Relaxed structures: P43212 ZnP2(001) on R-3c IrF3(10-14)

3 cells of ZnP2(001) on 2 of IrF3(10-14), with [100] along [1-210]; the film is strained by −2.9% and −4.2% in the plane and +2.7% along its normal. The learned potential PET-MAD placed the film on the substrate, for up to three pairs of terminations. DFT then relaxed up to 6 Å on each side of the interface, with the rest of the substrate held and the rest of the film rigid, and the same atoms of each slab alone.

The interface (84 F, 28 Ir, 48 P and 24 Zn atoms), relaxed in r2SCAN+rVV10:
184
Lattice="4.8882 0 0 0 14.4805 0 0 0 50.4" pbc="T T F"
F 1.271 2.891 7.066
F 3.616 6.505 7.059
F 1.271 10.131 7.066
F 3.616 13.745 7.059
F 0.888 0.326 8.19
F 3.998 3.947 8.186
F 0.888 7.566 8.19
F 3.998 11.187 8.186
Ir 0.012 2.15 8.283
Ir 4.872 5.771 8.281
Ir 0.012 9.39 8.283
Ir 4.872 13.011 8.281
F 3.28 1.281 9.212
F 1.603 4.903 9.215
F 3.28 8.521 9.212
F 1.603 12.144 9.215
F 0.76 2.381 10.111
F 4.125 6.006 10.109
F 0.76 9.622 10.111
F 4.125 13.246 10.109
Ir 2.437 1.646 10.986
F 3.308 3.455 10.975
Ir 2.449 5.267 10.987
F 1.577 7.075 10.971
Ir 2.437 8.886 10.986
F 3.308 10.695 10.975
Ir 2.449 12.507 10.987
F 1.577 14.315 10.971
F 4.084 0.902 11.866
F 0.804 4.521 11.865
F 4.084 8.142 11.866
F 0.804 11.761 11.865
F 1.655 2.024 12.813
F 3.234 5.644 12.813
F 1.655 9.264 12.813
F 3.234 12.884 12.813
Ir 0 1.28 13.669
F 4.023 3.09 13.669
Ir 0 4.9 13.669
F 0.865 6.71 13.669
Ir 0 8.52 13.669
F 4.023 10.33 13.669
Ir 0 12.14 13.669
F 0.865 13.95 13.669
F 3.234 0.536 14.526
F 1.655 4.156 14.526
F 3.234 7.776 14.526
F 1.655 11.396 14.526
F 0.789 1.704 15.464
F 4.099 5.324 15.464
F 0.789 8.944 15.464
F 4.099 12.564 15.464
Ir 2.444 0.96 16.32
F 3.309 2.77 16.32
Ir 2.444 4.58 16.32
F 1.579 6.39 16.32
Ir 2.444 8.2 16.32
F 3.309 10.01 16.32
Ir 2.444 11.82 16.32
F 1.579 13.63 16.32
F 4.099 0.216 17.177
F 0.789 3.836 17.177
F 4.099 7.456 17.177
F 0.789 11.076 17.177
F 1.655 1.384 18.115
F 3.234 5.004 18.115
F 1.655 8.624 18.115
F 3.234 12.244 18.115
Ir 0 0.64 18.972
F 4.023 2.45 18.972
Ir 0 4.26 18.972
F 0.865 6.07 18.972
Ir 0 7.88 18.972
F 4.023 9.69 18.972
Ir 0 11.5 18.972
F 0.865 13.31 18.972
F 1.655 3.516 19.828
F 3.234 7.136 19.828
F 1.655 10.756 19.828
F 3.234 14.376 19.828
F 0.789 1.024 20.773
F 4.072 4.681 20.757
F 0.788 8.28 20.766
F 4.115 11.886 20.779
F 3.246 2.082 21.522
Ir 2.425 0.245 21.632
Ir 2.419 3.914 21.595
F 1.575 5.72 21.553
Ir 2.444 7.516 21.635
F 3.341 9.303 21.696
Ir 2.485 11.103 21.67
F 1.596 12.905 21.688
F 0.732 3.175 22.315
F 4.138 6.9 22.446
F 0.851 10.357 22.541
F 4.075 13.923 22.476
F 1.551 0.694 23.402
F 3.199 4.346 23.38
F 1.645 7.784 23.499
F 3.334 11.42 23.526
F 3.878 1.707 23.91
F 0.822 5.21 23.973
Ir 4.815 3.463 24.176
Ir 4.781 0.02 24.353
F 0.831 12.644 24.439
Ir 0.018 6.962 24.452
Ir 0.12 10.73 24.513
F 4.157 8.851 24.617
F 1.683 2.789 24.841
F 3.006 13.833 24.951
F 3.096 6.573 25.169
F 1.779 9.94 25.334
Zn 2.55 8.269 26.148
Zn 3.148 3.001 26.188
P 4.831 1.145 26.396
P 0.618 6.041 26.44
P 4.392 11.222 26.588
Zn 2.827 12.892 26.609
P 3.911 4.834 27.473
P 1.455 2.197 27.658
P 3.696 9.556 27.767
P 1.171 11.947 27.782
P 3.83 0.006 27.956
P 1.434 7.229 27.96
P 0.42 3.776 28.799
Zn 2.2 5.376 29.129
P 0.311 8.718 29.055
P 0.423 13.478 29.113
Zn 2.017 10.316 29.209
Zn 2.056 0.668 29.3
Zn 4.5 3.159 30.972
Zn 4.427 7.924 31.072
Zn 4.431 12.747 31.092
P 2.78 6.259 31.241
P 2.82 1.504 31.286
P 2.778 11.113 31.255
P 1.245 2.383 32.501
P 3.689 4.779 32.495
P 1.245 7.21 32.501
P 3.689 9.606 32.495
P 1.245 12.037 32.501
P 3.689 14.433 32.495
P 0.349 0.861 33.727
P 0.349 5.687 33.727
P 0.349 10.514 33.727
Zn 2.014 4.043 33.938
Zn 2.014 8.869 33.938
Zn 2.014 13.696 33.938
Zn 4.539 1.684 35.78
Zn 4.539 6.511 35.78
Zn 4.539 11.338 35.78
P 2.866 3.316 35.973
P 2.866 8.143 35.973
P 2.866 12.97 35.973
P 3.767 0.033 37.225
P 1.337 2.447 37.194
P 3.767 4.86 37.225
P 1.337 7.274 37.194
P 3.767 9.687 37.225
P 1.337 12.101 37.194
P 2.238 0.903 38.446
P 2.238 5.729 38.446
P 2.238 10.556 38.446
Zn 0.567 4.096 38.641
Zn 0.567 8.923 38.641
Zn 0.567 13.75 38.641
Zn 3.08 1.627 40.474
Zn 3.08 6.453 40.474
Zn 3.08 11.28 40.474
P 4.73 3.271 40.671
P 4.73 8.098 40.671
P 4.73 12.925 40.671
P 1.446 2.451 41.911
P 3.793 4.764 41.908
P 1.446 7.278 41.911
P 3.793 9.591 41.908
P 1.446 12.104 41.911
P 3.793 14.417 41.908
Zn 0.849 0.531 42.96
Zn 0.849 5.358 42.96
Zn 0.849 10.185 42.96
P 2.455 3.735 43.323
P 2.455 8.562 43.323
P 2.455 13.389 43.323

The strained slab of P43212 ZnP2(001) alone (48 P and 24 Zn atoms), relaxed in r2SCAN+rVV10:
72
Lattice="4.8882 0 0 0 14.4805 0 0 0 30.24" pbc="T T F"
P 4.841 1.227 6.618
P 4.842 6.054 6.618
P 4.841 10.881 6.618
Zn 3.199 2.81 7.001
Zn 3.199 7.637 7.001
Zn 3.199 12.464 7.001
P 1.264 2.215 8.017
P 1.264 7.041 8.017
P 1.264 11.869 8.017
P 3.823 4.738 8.063
P 3.823 9.565 8.063
P 3.823 14.392 8.063
P 0.425 3.788 9.285
P 0.425 8.615 9.285
P 0.424 13.442 9.285
Zn 2.097 0.601 9.484
Zn 2.097 5.428 9.484
Zn 2.097 10.255 9.484
Zn 4.467 3.084 11.321
Zn 4.467 7.911 11.321
Zn 4.467 12.738 11.321
P 2.805 1.439 11.525
P 2.805 6.266 11.525
P 2.805 11.092 11.525
P 1.257 2.351 12.767
P 3.701 4.747 12.761
P 1.257 7.178 12.767
P 3.701 9.574 12.761
P 1.257 12.005 12.767
P 3.701 14.4 12.761
P 0.361 0.828 13.993
P 0.361 5.655 13.993
P 0.361 10.482 13.993
Zn 2.026 4.01 14.204
Zn 2.026 8.837 14.204
Zn 2.026 13.664 14.204
Zn 4.55 1.652 16.045
Zn 4.55 6.478 16.045
Zn 4.55 11.305 16.045
P 2.877 3.283 16.238
P 2.877 8.11 16.238
P 2.877 12.937 16.238
P 3.778 0 17.491
P 1.349 2.414 17.46
P 3.778 4.827 17.491
P 1.349 7.241 17.46
P 3.778 9.654 17.491
P 1.349 12.068 17.46
P 2.25 0.87 18.712
P 2.25 5.697 18.712
P 2.25 10.524 18.712
Zn 0.579 4.064 18.907
Zn 0.579 8.891 18.907
Zn 0.579 13.718 18.907
Zn 3.092 1.594 20.739
Zn 3.092 6.421 20.739
Zn 3.092 11.248 20.739
P 4.742 3.239 20.937
P 4.742 8.066 20.937
P 4.742 12.893 20.937
P 1.458 2.418 22.176
P 3.805 4.731 22.174
P 1.458 7.245 22.176
P 3.805 9.558 22.174
P 1.458 12.072 22.176
P 3.805 14.385 22.174
Zn 0.861 0.499 23.226
Zn 0.861 5.326 23.226
Zn 0.861 10.153 23.226
P 2.467 3.703 23.589
P 2.467 8.529 23.589
P 2.467 13.356 23.589

The interface (84 F, 28 Ir, 48 P and 24 Zn atoms), relaxed in r2SCAN+rVV10:
184
Lattice="4.8882 0 0 0 14.4805 0 0 0 50.4" pbc="T T F"
F 0.824 5.048 6.735
F 0.824 12.288 6.735
F 3.458 6.458 7.429
F 3.458 13.698 7.429
F 0.859 0.142 8.333
F 3.98 3.788 8.296
Ir 4.877 5.587 8.344
F 0.859 7.382 8.333
F 3.98 11.029 8.296
Ir 4.877 12.827 8.344
Ir 4.85 1.953 8.382
Ir 4.85 9.193 8.382
F 3.122 1.358 9.162
F 3.122 8.598 9.162
F 1.615 4.792 9.285
F 1.615 12.032 9.285
F 0.802 2.412 10.145
F 4.02 6.077 10.137
F 0.802 9.652 10.145
F 4.02 13.318 10.137
Ir 2.428 1.655 11.034
F 3.307 3.461 11.045
Ir 2.432 5.265 11.048
F 1.56 7.078 11.038
Ir 2.428 8.895 11.034
F 3.307 10.702 11.045
Ir 2.432 12.505 11.048
F 1.56 14.318 11.038
F 4.084 0.905 11.911
F 0.795 4.486 11.92
F 4.084 8.145 11.911
F 0.795 11.726 11.92
F 1.655 2.024 12.859
F 3.234 5.644 12.859
F 1.655 9.264 12.859
F 3.234 12.884 12.859
Ir 0 1.28 13.716
F 4.023 3.09 13.716
Ir 0 4.9 13.716
F 0.865 6.71 13.716
Ir 0 8.52 13.716
F 4.023 10.33 13.716
Ir 0 12.14 13.716
F 0.865 13.95 13.716
F 3.234 0.536 14.572
F 1.655 4.156 14.572
F 3.234 7.776 14.572
F 1.655 11.396 14.572
F 0.789 1.704 15.511
F 4.099 5.324 15.511
F 0.789 8.944 15.511
F 4.099 12.564 15.511
Ir 2.444 0.96 16.367
F 3.309 2.77 16.367
Ir 2.444 4.58 16.367
F 1.579 6.39 16.367
Ir 2.444 8.2 16.367
F 3.309 10.01 16.367
Ir 2.444 11.82 16.367
F 1.579 13.63 16.367
F 4.099 0.216 17.224
F 0.789 3.836 17.224
F 4.099 7.456 17.224
F 0.789 11.076 17.224
F 1.655 1.384 18.162
F 3.234 5.004 18.162
F 1.655 8.624 18.162
F 3.234 12.244 18.162
Ir 0 0.64 19.018
F 4.023 2.45 19.018
Ir 0 4.26 19.018
F 0.865 6.07 19.018
Ir 0 7.88 19.018
F 4.023 9.69 19.018
Ir 0 11.5 19.018
F 0.865 13.31 19.018
F 1.655 3.516 19.875
F 3.234 7.136 19.875
F 1.655 10.756 19.875
F 3.234 14.376 19.875
F 0.779 1.055 20.811
F 4.083 4.664 20.822
F 0.814 8.254 20.805
F 4.099 11.943 20.81
F 1.585 12.969 21.55
Ir 2.444 11.16 21.635
Ir 2.428 0.292 21.674
F 3.281 2.102 21.737
Ir 2.422 3.923 21.703
F 1.571 5.729 21.72
Ir 2.452 7.525 21.732
F 3.305 9.346 21.704
F 0.81 10.296 22.401
F 4.106 14.128 22.515
F 0.762 3.196 22.553
F 4.023 6.832 22.766
F 3.245 11.686 23.37
F 1.636 0.653 23.473
F 3.155 4.304 23.548
F 1.643 7.866 23.485
F 0.959 12.574 24.029
Ir 4.884 10.863 24.136
Ir 4.814 3.487 24.37
F 3.895 9.108 24.401
F 0.661 5.397 24.465
Ir 0.037 14.259 24.491
F 3.996 1.61 24.565
Ir 4.697 7.299 24.753
F 1.718 10.2 24.818
F 1.581 2.702 25.133
F 4.029 11.652 25.757
Zn 3.04 6.031 25.994
F 3.881 3.619 26.11
Zn 2.558 1.604 26.507
P 0.894 14.258 26.549
P 0.707 8.276 26.608
Zn 2.463 10.495 26.553
P 1.243 5.052 27.419
P 1.56 12.362 27.689
P 4.18 0.468 27.869
P 4.13 9.568 27.861
P 4.048 5.189 28.147
P 1.715 2.997 28.219
P 1.411 7.144 28.382
P 0.077 11.344 28.957
Zn 3.268 13.105 29.164
P 0.227 1.868 29.281
Zn 3.12 8.324 29.521
Zn 3.475 3.425 29.597
P 4.643 6.635 29.637
Zn 0.807 10.828 31.201
Zn 0.944 1.039 31.328
Zn 0.922 5.86 31.407
P 2.615 13.86 31.436
P 2.575 4.263 31.53
P 2.471 9.169 31.544
P 1.651 2.757 32.748
P 1.651 7.583 32.748
P 1.651 12.41 32.748
P 4.095 0.361 32.754
P 4.095 5.188 32.754
P 4.095 10.014 32.754
P 0.102 3.665 33.98
P 0.102 8.492 33.98
P 0.102 13.318 33.98
Zn 3.326 2.02 34.191
Zn 3.326 6.847 34.191
Zn 3.326 11.674 34.191
Zn 0.801 4.488 36.032
Zn 0.801 9.315 36.032
Zn 0.801 14.142 36.032
P 2.474 1.293 36.226
P 2.474 6.12 36.226
P 2.474 10.947 36.226
P 4.003 0.424 37.447
P 4.003 5.251 37.447
P 4.003 10.078 37.447
P 1.574 2.837 37.478
P 1.574 7.664 37.478
P 1.574 12.491 37.478
P 3.102 3.707 38.699
P 3.102 8.534 38.699
P 3.102 13.361 38.699
Zn 4.774 2.074 38.894
Zn 4.774 6.901 38.894
Zn 4.774 11.728 38.894
Zn 2.26 4.431 40.726
Zn 2.26 9.258 40.726
Zn 2.26 14.084 40.726
P 0.61 1.249 40.924
P 0.61 6.076 40.924
P 0.61 10.903 40.924
P 3.894 0.428 42.163
P 1.547 2.741 42.161
P 3.894 5.255 42.163
P 1.547 7.568 42.161
P 3.894 10.082 42.163
P 1.547 12.395 42.161
Zn 4.491 3.336 43.213
Zn 4.491 8.163 43.213
Zn 4.491 12.989 43.213
P 2.885 1.713 43.576
P 2.885 6.539 43.576
P 2.885 11.366 43.576

The interface (84 F, 28 Ir, 48 P and 24 Zn atoms), relaxed in r2SCAN+rVV10:
184
Lattice="4.8882 0 0 0 14.4805 0 0 0 50.4" pbc="T T F"
F 4.47 1.744 6.52
F 0.384 5.361 6.517
F 4.47 8.985 6.52
F 0.384 12.601 6.517
F 0.892 0.145 8.293
Ir 4.884 1.946 8.34
F 3.981 3.764 8.303
Ir 4.88 5.565 8.342
F 0.892 7.385 8.293
Ir 4.884 9.186 8.34
F 3.981 11.004 8.303
Ir 4.88 12.805 8.342
F 3.294 1.272 9.346
F 1.597 4.901 9.346
F 3.294 8.512 9.346
F 1.597 12.142 9.346
F 0.8 2.373 10.22
F 4.088 5.992 10.222
F 0.8 9.614 10.22
F 4.088 13.232 10.222
Ir 2.45 1.666 11.131
F 3.306 3.479 11.119
Ir 2.436 5.286 11.132
F 1.58 7.099 11.117
Ir 2.45 8.906 11.131
F 3.306 10.719 11.119
Ir 2.436 12.526 11.132
F 1.58 14.339 11.117
F 4.091 0.898 12.002
F 0.796 4.516 12.002
F 4.091 8.138 12.002
F 0.796 11.757 12.002
F 1.655 2.024 12.945
F 3.234 5.644 12.945
F 1.655 9.264 12.945
F 3.234 12.884 12.945
Ir 0 1.28 13.802
F 4.023 3.09 13.802
Ir 0 4.9 13.802
F 0.865 6.71 13.802
Ir 0 8.52 13.802
F 4.023 10.33 13.802
Ir 0 12.14 13.802
F 0.865 13.95 13.802
F 3.234 0.536 14.658
F 1.655 4.156 14.658
F 3.234 7.776 14.658
F 1.655 11.396 14.658
F 0.789 1.704 15.597
F 4.099 5.324 15.597
F 0.789 8.944 15.597
F 4.099 12.564 15.597
Ir 2.444 0.96 16.453
F 3.309 2.77 16.453
Ir 2.444 4.58 16.453
F 1.579 6.39 16.453
Ir 2.444 8.2 16.453
F 3.309 10.01 16.453
Ir 2.444 11.82 16.453
F 1.579 13.63 16.453
F 4.099 0.216 17.309
F 0.789 3.836 17.309
F 4.099 7.456 17.309
F 0.789 11.076 17.309
F 1.655 1.384 18.248
F 3.234 5.004 18.248
F 1.655 8.624 18.248
F 3.234 12.244 18.248
Ir 0 0.64 19.104
F 4.023 2.45 19.104
Ir 0 4.26 19.104
F 0.865 6.07 19.104
Ir 0 7.88 19.104
F 4.023 9.69 19.104
Ir 0 11.5 19.104
F 0.865 13.31 19.104
F 1.655 3.516 19.961
F 3.234 7.136 19.961
F 1.655 10.756 19.961
F 3.234 14.376 19.961
F 0.762 1.111 20.886
F 4.071 4.698 20.862
F 0.852 8.251 20.891
F 4.063 11.952 20.873
Ir 2.405 0.349 21.737
Ir 2.397 11.228 21.728
F 1.513 13.031 21.695
F 3.335 2.13 21.787
Ir 2.498 3.949 21.828
Ir 2.512 7.588 21.839
F 3.308 9.431 21.791
F 1.657 5.771 21.889
F 0.834 10.428 22.682
F 3.962 14.076 22.664
F 4.103 7.027 22.971
F 1.106 3.223 23.156
F 3.536 4.48 23.415
F 3.134 11.781 23.445
F 1.644 0.713 23.506
F 1.696 8.05 23.542
Ir 4.726 10.986 24.35
F 0.596 12.85 24.266
Ir 4.574 0.176 24.485
F 3.851 2.071 24.564
F 3.959 9.151 24.613
Ir 0.017 3.753 24.82
F 0.949 5.586 24.804
Ir 0.084 7.437 24.936
F 1.308 10.308 25.427
F 3.448 11.555 25.74
Zn 2.569 14.047 25.701
F 3.33 4.352 25.89
F 0.782 0.865 25.977
Zn 3.691 6.2 26.621
P 0.948 3.305 26.813
P 0.843 8.013 26.869
P 1.043 12.916 27.269
Zn 4.197 11.408 27.462
P 2.503 2.161 27.833
P 4.823 4.639 28.19
P 2.244 6.995 28.177
P 4.834 9.407 28.283
P 4.827 14.371 28.471
P 2.352 11.978 28.686
P 1.433 0.996 29.46
Zn 3.082 3.753 29.545
P 1.412 5.457 29.504
P 1.458 10.225 29.62
Zn 3.119 8.579 29.678
Zn 3.07 13.821 29.908
Zn 0.559 1.459 31.57
Zn 0.593 6.202 31.559
Zn 0.556 11.046 31.579
P 3.758 3.075 31.745
P 3.818 7.851 31.778
P 3.796 12.719 31.797
P 2.249 2.135 33.02
P 4.693 4.566 33.015
P 2.249 6.962 33.02
P 4.693 9.393 33.015
P 2.249 11.788 33.02
P 4.693 14.219 33.015
P 1.354 3.658 34.247
P 1.354 8.485 34.247
P 1.354 13.311 34.247
Zn 3.018 0.476 34.457
Zn 3.018 5.302 34.457
Zn 3.018 10.129 34.457
Zn 0.655 2.834 36.299
Zn 0.655 7.661 36.299
Zn 0.655 12.488 36.299
P 3.87 1.202 36.492
P 3.87 6.029 36.492
P 3.87 10.856 36.492
P 2.341 2.071 37.714
P 4.771 4.485 37.745
P 2.341 6.898 37.714
P 4.771 9.312 37.745
P 2.341 11.725 37.714
P 4.771 14.139 37.745
P 3.242 3.616 38.966
P 3.242 8.442 38.966
P 3.242 13.269 38.966
Zn 1.571 0.422 39.16
Zn 1.571 5.249 39.16
Zn 1.571 10.075 39.16
Zn 4.085 2.892 40.993
Zn 4.085 7.719 40.993
Zn 4.085 12.545 40.993
P 0.847 1.247 41.191
P 0.847 6.074 41.191
P 0.847 10.9 41.191
P 2.45 2.067 42.43
P 4.798 4.581 42.427
P 2.45 6.894 42.43
P 4.798 9.408 42.427
P 2.45 11.721 42.43
P 4.798 14.235 42.427
Zn 1.853 3.987 43.479
Zn 1.853 8.814 43.479
Zn 1.853 13.64 43.479
P 3.459 0.783 43.843
P 3.459 5.61 43.843
P 3.459 10.437 43.843
